Relaxed structures: I4/mcm Ta2Ni(110) on P63mc CdS(0001)A

3 cells of Ta2Ni(110) on 4 of CdS(0001)A, with [1-1-3] along [11-20]; the film is strained by −0.8% and −4.8% in the plane and +3.6% along its normal. The learned potential PET-MAD placed the film on the substrate, for up to three pairs of terminations. DFT then relaxed up to 6 Å on each side of the interface, with the rest of the substrate held and the rest of the film rigid, and the same atoms of each slab alone.

The interface (28 Cd, 18 Ni, 28 S and 36 Ta atoms), relaxed in r2SCAN+rVV10:
110
Lattice="8.2985 0 0 -4.1492 7.1867 0 0 0 50.4" pbc="T T F"
Cd -0.062 2.398 7.627
S 4.138 4.802 8.558
S 1.906 1.29 8.923
S 6.316 1.287 8.922
S -0.014 4.655 8.924
Cd 4.098 2.542 9.582
Cd 2.188 5.937 9.582
Cd -2.219 5.955 9.599
Cd -0.033 2.427 10.328
S 4.149 2.393 12.192
S -2.072 5.99 12.202
S 2.072 5.99 12.196
S 0.002 2.389 12.7
Cd 2.075 1.198 13.118
Cd 6.224 1.198 13.118
Cd 0 4.791 13.118
Cd 4.149 4.791 13.118
S 2.075 1.198 15.659
S 6.224 1.198 15.659
S 0 4.791 15.659
S 4.149 4.791 15.659
Cd 0 2.396 16.498
Cd 4.149 2.396 16.498
Cd -2.075 5.989 16.498
Cd 2.075 5.989 16.498
S 0 2.396 19.039
S 4.149 2.396 19.039
S -2.075 5.989 19.039
S 2.075 5.989 19.039
Cd 2.075 1.198 19.879
Cd 6.224 1.198 19.879
Cd 0 4.791 19.879
Cd 4.149 4.791 19.879
S 2.075 1.198 22.419
S 6.224 1.198 22.419
S 0 4.791 22.419
S 4.149 4.791 22.419
Cd 0 2.396 23.259
Cd 4.149 2.396 23.259
Cd -2.075 5.989 23.259
Cd 2.075 5.989 23.259
S 4.166 2.33 25.777
S -0.095 2.518 25.798
S 2.042 5.907 25.793
S -2.158 6.138 25.828
Cd 4.137 4.743 26.509
Cd 6.23 1.125 26.568
Cd 1.988 1.355 26.658
Cd -0.116 4.903 26.727
S 6.913 0.706 29.01
S 2.007 2.643 28.958
S 4.702 4.313 28.996
S -0.025 6.435 28.974
Cd -0.09 3.924 29.603
Cd -3.376 6.766 29.614
Cd 4.462 1.772 29.683
Ta 3.032 4.2 31.044
Ta 1.732 6.497 31.005
Ta 1.738 1.755 31.296
Ta 7.194 1.774 31.28
Ta 5.833 4.138 31.263
Ta -1.052 6.585 31.293
Ta 4.461 1.76 32.506
Ta 0.307 4.155 32.492
Ta 4.458 6.551 32.498
Ni 6.531 0.544 33.393
Ni 0.307 1.763 33.434
Ni 2.385 2.976 33.41
Ni 4.444 4.162 33.384
Ni -1.766 5.352 33.439
Ni 0.33 6.542 33.395
Ta 2.387 0.565 34.219
Ta 6.525 2.952 34.217
Ta 2.388 5.353 34.179
Ta 7.942 0.528 35.641
Ta 5.12 0.596 35.641
Ta 3.802 2.922 35.643
Ta 0.974 2.995 35.644
Ta -0.345 5.327 35.636
Ta 5.109 5.382 35.635
Ta 2.385 0.564 37.042
Ta 6.534 2.959 37.042
Ta 2.385 5.355 37.042
Ni 6.533 0.565 37.896
Ni 0.309 1.762 37.896
Ni 2.384 2.96 37.896
Ni 4.459 4.158 37.896
Ni -1.766 5.356 37.896
Ni 0.309 6.553 37.896
Ta 4.46 1.763 38.728
Ta 0.311 4.158 38.728
Ta 4.46 6.554 38.728
Ta 1.713 1.725 40.116
Ta 7.201 1.8 40.116
Ta 5.862 4.12 40.116
Ta 3.052 4.196 40.116
Ta 1.713 6.516 40.116
Ta -1.098 6.591 40.116
Ta 4.458 1.761 41.453
Ta 0.308 4.157 41.453
Ta 4.458 6.553 41.453
Ni 6.531 0.563 42.395
Ni 0.309 1.76 42.395
Ni 2.382 2.958 42.395
Ni 4.458 4.155 42.395
Ni -1.767 5.354 42.395
Ni 0.309 6.551 42.395
Ta 2.385 0.564 42.907
Ta 6.534 2.959 42.907
Ta 2.385 5.355 42.907

The strained slab of I4/mcm Ta2Ni(110) alone (18 Ni and 36 Ta atoms), relaxed in r2SCAN+rVV10:
54
Lattice="8.2985 0 0 -4.1492 7.1867 0 0 0 25.6" pbc="T T F"
Ta 1.696 1.723 6.962
Ta 7.173 1.827 6.962
Ta 5.845 4.119 6.962
Ta 3.024 4.223 6.962
Ta 1.696 6.514 6.962
Ta -1.126 6.618 6.962
Ta 4.434 1.775 8.008
Ta 0.285 4.171 8.008
Ta 4.434 6.566 8.008
Ni 6.509 0.577 9.115
Ni 0.285 1.775 9.096
Ni 2.36 2.973 9.115
Ni 4.434 4.171 9.096
Ni -1.789 5.369 9.115
Ni 0.285 6.566 9.096
Ta 2.36 0.578 9.869
Ta 6.509 2.973 9.869
Ta 2.36 5.369 9.869
Ta 7.926 0.545 11.324
Ta 5.093 0.61 11.324
Ta 3.777 2.94 11.324
Ta 0.943 3.006 11.324
Ta -0.373 5.336 11.324
Ta 5.093 5.401 11.324
Ta 2.361 0.577 12.72
Ta 6.51 2.973 12.72
Ta 2.361 5.368 12.72
Ni 6.509 0.578 13.573
Ni 0.285 1.776 13.573
Ni 2.359 2.974 13.573
Ni 4.434 4.171 13.573
Ni -1.79 5.369 13.573
Ni 0.285 6.567 13.573
Ta 4.436 1.776 14.405
Ta 0.287 4.172 14.405
Ta 4.436 6.567 14.405
Ta 1.688 1.738 15.793
Ta 7.176 1.814 15.794
Ta 5.838 4.134 15.793
Ta 3.027 4.209 15.794
Ta 1.688 6.529 15.793
Ta -1.122 6.605 15.794
Ta 4.433 1.775 17.13
Ta 0.284 4.17 17.13
Ta 4.433 6.566 17.13
Ni 6.507 0.576 18.072
Ni 0.284 1.773 18.072
Ni 2.358 2.972 18.072
Ni 4.433 4.169 18.072
Ni -1.792 5.367 18.072
Ni 0.284 6.564 18.072
Ta 2.36 0.577 18.584
Ta 6.51 2.973 18.584
Ta 2.36 5.368 18.584

The interface (28 Cd, 18 Ni, 28 S and 36 Ta atoms), relaxed in r2SCAN+rVV10:
110
Lattice="8.2985 0 0 -4.1492 7.1867 0 0 0 50.4" pbc="T T F"
S 2.058 1.144 7.25
S -0.062 4.819 7.252
S 4.183 4.824 7.254
Cd 0.375 2.621 8.234
Cd 3.745 2.622 8.23
Cd 2.059 5.546 8.229
Cd -2.087 5.992 8.211
S -0.014 2.397 10.724
S 4.146 2.396 10.722
S 2.067 5.999 10.72
S -2.083 5.993 10.775
Cd 2.066 1.191 11.557
Cd 6.214 1.201 11.556
Cd -0.017 4.802 11.556
Cd 4.15 4.799 11.556
S 2.075 1.198 14.098
S 6.224 1.198 14.098
S 0 4.791 14.098
S 4.149 4.791 14.098
Cd 0 2.396 14.938
Cd 4.149 2.396 14.938
Cd -2.075 5.989 14.938
Cd 2.075 5.989 14.938
S 0 2.396 17.478
S 4.149 2.396 17.478
S -2.075 5.989 17.478
S 2.075 5.989 17.478
Cd 2.075 1.198 18.318
Cd 6.224 1.198 18.318
Cd 0 4.791 18.318
Cd 4.149 4.791 18.318
S 2.075 1.198 20.859
S 6.224 1.198 20.859
S 0 4.791 20.859
S 4.149 4.791 20.859
Cd 0 2.396 21.698
Cd 4.149 2.396 21.698
Cd -2.075 5.989 21.698
Cd 2.075 5.989 21.698
S 0 2.396 24.239
S 4.149 2.396 24.239
S -2.075 5.989 24.239
S 2.075 5.989 24.239
Cd 0 4.798 24.635
Cd 2.118 1.2 25.117
Cd 6.172 1.195 25.149
Cd 4.151 4.752 25.193
S 2.19 1.14 27.58
S 6.034 1.304 27.622
S 4.022 4.888 27.648
Cd 0 2.244 28.076
Cd -2.375 6.101 28.945
Cd 4.01 2.626 28.969
Cd 2.191 6.259 28.951
S -0.038 4.546 29.227
S 0.322 1.398 30.53
Ta -1.397 4.562 31.399
Ta 1.402 4.569 31.387
Ta 5.502 2.09 31.546
Ta 2.664 2.205 31.594
Ta -2.701 6.822 31.746
Ta 2.73 7.026 31.676
Ta 4.123 4.495 32.623
Ta 0.013 6.921 32.679
Ta -0.062 2.217 32.873
Ni 4.112 2.143 33.717
Ni 6.176 3.354 33.715
Ni -0.016 4.561 33.677
Ni 2.064 5.727 33.72
Ni 2.059 0.948 33.793
Ni 4.13 6.916 33.795
Ta 6.18 0.94 34.537
Ta 2.071 3.366 34.512
Ta -2.085 5.707 34.505
Ta 3.469 0.895 35.963
Ta 0.624 0.989 35.973
Ta -0.687 3.318 35.954
Ta 4.781 3.356 35.965
Ta 3.467 5.687 35.977
Ta 0.65 5.762 35.963
Ta 6.199 0.935 37.359
Ta 2.05 3.331 37.359
Ta -2.1 5.726 37.359
Ni 2.048 0.936 38.213
Ni 4.123 2.134 38.213
Ni 6.197 3.332 38.213
Ni -0.026 4.529 38.213
Ni 2.048 5.727 38.213
Ni 4.123 6.925 38.213
Ta -0.024 2.135 39.044
Ta 4.125 4.53 39.044
Ta -0.024 6.926 39.044
Ta 5.526 2.096 40.432
Ta 2.716 2.172 40.433
Ta 1.377 4.492 40.432
Ta -1.433 4.567 40.433
Ta -2.772 6.887 40.432
Ta 2.716 6.963 40.433
Ta -0.027 2.133 41.769
Ta 4.122 4.529 41.769
Ta -0.027 6.924 41.769
Ni 2.046 0.934 42.712
Ni 4.122 2.131 42.712
Ni 6.196 3.33 42.712
Ni -0.027 4.527 42.712
Ni 2.047 5.726 42.712
Ni 4.122 6.922 42.712
Ta 6.198 0.935 43.223
Ta 2.049 3.331 43.223
Ta -2.1 5.726 43.223

The interface (28 Cd, 18 Ni, 28 S and 36 Ta atoms), relaxed in r2SCAN+rVV10:
110
Lattice="8.2985 0 0 -4.1492 7.1867 0 0 0 48" pbc="T T F"
S 2.058 1.144 6.573
S -0.062 4.819 6.575
S 4.183 4.824 6.577
Cd -2.087 5.992 7.534
Cd 0.375 2.621 7.557
Cd 3.745 2.622 7.553
Cd 2.059 5.546 7.553
S -0.014 2.397 10.047
S 4.146 2.396 10.045
S 2.067 5.999 10.043
S -2.083 5.993 10.098
Cd 2.066 1.191 10.88
Cd 6.214 1.201 10.88
Cd -0.017 4.802 10.88
Cd 4.15 4.799 10.88
S 2.075 1.198 13.421
S 6.224 1.198 13.421
S 0 4.791 13.421
S 4.149 4.791 13.421
Cd 0 2.396 14.261
Cd 4.149 2.396 14.261
Cd -2.075 5.989 14.261
Cd 2.075 5.989 14.261
S 0 2.396 16.802
S 4.149 2.396 16.802
S -2.075 5.989 16.802
S 2.075 5.989 16.802
Cd 2.075 1.198 17.641
Cd 6.224 1.198 17.641
Cd 0 4.791 17.641
Cd 4.149 4.791 17.641
S 2.075 1.198 20.182
S 6.224 1.198 20.182
S 0 4.791 20.182
S 4.149 4.791 20.182
Cd 0 2.396 21.022
Cd 4.149 2.396 21.022
Cd -2.075 5.989 21.022
Cd 2.075 5.989 21.022
S 0 2.396 23.562
S 4.149 2.396 23.562
S -2.075 5.989 23.562
S 2.075 5.989 23.562
Cd 2.07 1.181 24.345
Cd 6.211 1.151 24.341
Cd 4.168 4.789 24.287
Cd -0.017 4.789 24.62
S 6.241 2.471 26.521
S 3.889 5.859 26.628
S 2.664 1.019 26.884
Cd 0.142 1.468 27.134
Cd 3.609 3.386 27.118
S 0.222 5.193 27.278
Cd 5.711 0.315 28.053
Cd -2.366 5.239 28.153
Ni 5.784 2.761 28.937
Ni 3.749 6.406 28.958
Ni 1.667 0.481 29.065
Ni 3.704 1.603 29.095
Ni -0.363 3.885 29.081
Ni 1.716 5.104 29.062
S 1.643 2.813 29.373
Ta -0.369 6.387 30.004
Ta -0.505 1.534 30.064
Ta 3.819 4.014 30.056
Ta 5.119 1.547 31.309
Ta -1.817 4.002 31.286
Ta -3.141 6.361 31.278
Ta 2.339 6.399 31.306
Ta 2.346 1.577 31.432
Ta 0.955 4.022 31.433
Ta -0.41 1.598 32.795
Ta 3.726 3.986 32.788
Ta -0.416 6.379 32.774
Ni 1.661 0.381 33.603
Ni 3.738 1.586 33.606
Ni 5.803 2.789 33.588
Ni -0.427 3.989 33.609
Ni 1.66 5.196 33.613
Ni 3.737 6.385 33.585
Ta 5.807 0.393 34.443
Ta 1.658 2.789 34.443
Ta -2.491 5.185 34.443
Ta 0.254 0.431 35.847
Ta 3.063 0.357 35.848
Ta -1.086 2.752 35.848
Ta 4.403 2.827 35.847
Ta 3.063 5.148 35.848
Ta 0.254 5.222 35.847
Ta 5.809 0.394 37.217
Ta 1.66 2.79 37.217
Ta -2.489 5.185 37.217
Ni 1.66 0.394 38.101
Ni 3.735 1.589 38.102
Ni 5.809 2.79 38.101
Ni -0.414 3.985 38.102
Ni 1.66 5.185 38.101
Ni 3.735 6.38 38.102
Ta -0.416 1.588 38.912
Ta 3.733 3.984 38.912
Ta -0.416 6.379 38.912
Ta 2.339 1.614 40.344
Ta 5.134 1.565 40.345
Ta -1.811 4.01 40.344
Ta 0.985 3.961 40.345
Ta -3.165 6.357 40.345
Ta 2.339 6.405 40.344
Ta -0.414 1.59 41.505
Ta 3.736 3.986 41.505
Ta -0.414 6.381 41.505

The strained slab of I4/mcm Ta2Ni(110) alone (18 Ni and 36 Ta atoms), relaxed in r2SCAN+rVV10:
54
Lattice="8.2985 0 0 -4.1492 7.1867 0 0 0 25.6" pbc="T T F"
Ni 1.654 0.379 6.637
Ni 3.727 1.579 6.636
Ni 5.803 2.775 6.637
Ni -0.422 3.974 6.636
Ni 1.654 5.17 6.637
Ni 3.727 6.37 6.637
Ta -0.418 1.579 7.492
Ta 3.731 3.975 7.492
Ta -0.418 6.371 7.492
Ta 5.132 1.541 8.8
Ta 2.326 1.615 8.799
Ta 0.983 3.937 8.8
Ta -1.823 4.011 8.799
Ta -3.166 6.332 8.8
Ta 2.326 6.407 8.799
Ta -0.42 1.578 10.228
Ta 3.729 3.974 10.228
Ta -0.42 6.369 10.228
Ni 1.655 0.381 11.043
Ni 3.729 1.578 11.045
Ni 5.804 2.776 11.043
Ni -0.42 3.974 11.045
Ni 1.655 5.172 11.043
Ni 3.729 6.369 11.044
Ta 5.804 0.38 11.887
Ta 1.655 2.776 11.887
Ta -2.494 5.171 11.887
Ta 3.059 0.344 13.292
Ta 0.25 0.418 13.291
Ta -1.09 2.739 13.292
Ta 4.399 2.814 13.291
Ta 3.059 5.135 13.292
Ta 0.25 5.209 13.291
Ta 5.806 0.381 14.661
Ta 1.657 2.777 14.661
Ta -2.493 5.172 14.661
Ni 1.657 0.381 15.546
Ni 3.732 1.576 15.546
Ni 5.806 2.776 15.546
Ni -0.417 3.971 15.546
Ni 1.657 5.172 15.546
Ni 3.732 6.367 15.546
Ta -0.419 1.575 16.356
Ta 3.73 3.971 16.356
Ta -0.419 6.366 16.356
Ta 2.335 1.601 17.788
Ta 5.13 1.552 17.79
Ta 0.981 3.948 17.79
Ta -1.814 3.996 17.788
Ta -3.168 6.343 17.79
Ta 2.335 6.392 17.788
Ta -0.417 1.577 18.95
Ta 3.732 3.973 18.95
Ta -0.417 6.368 18.95
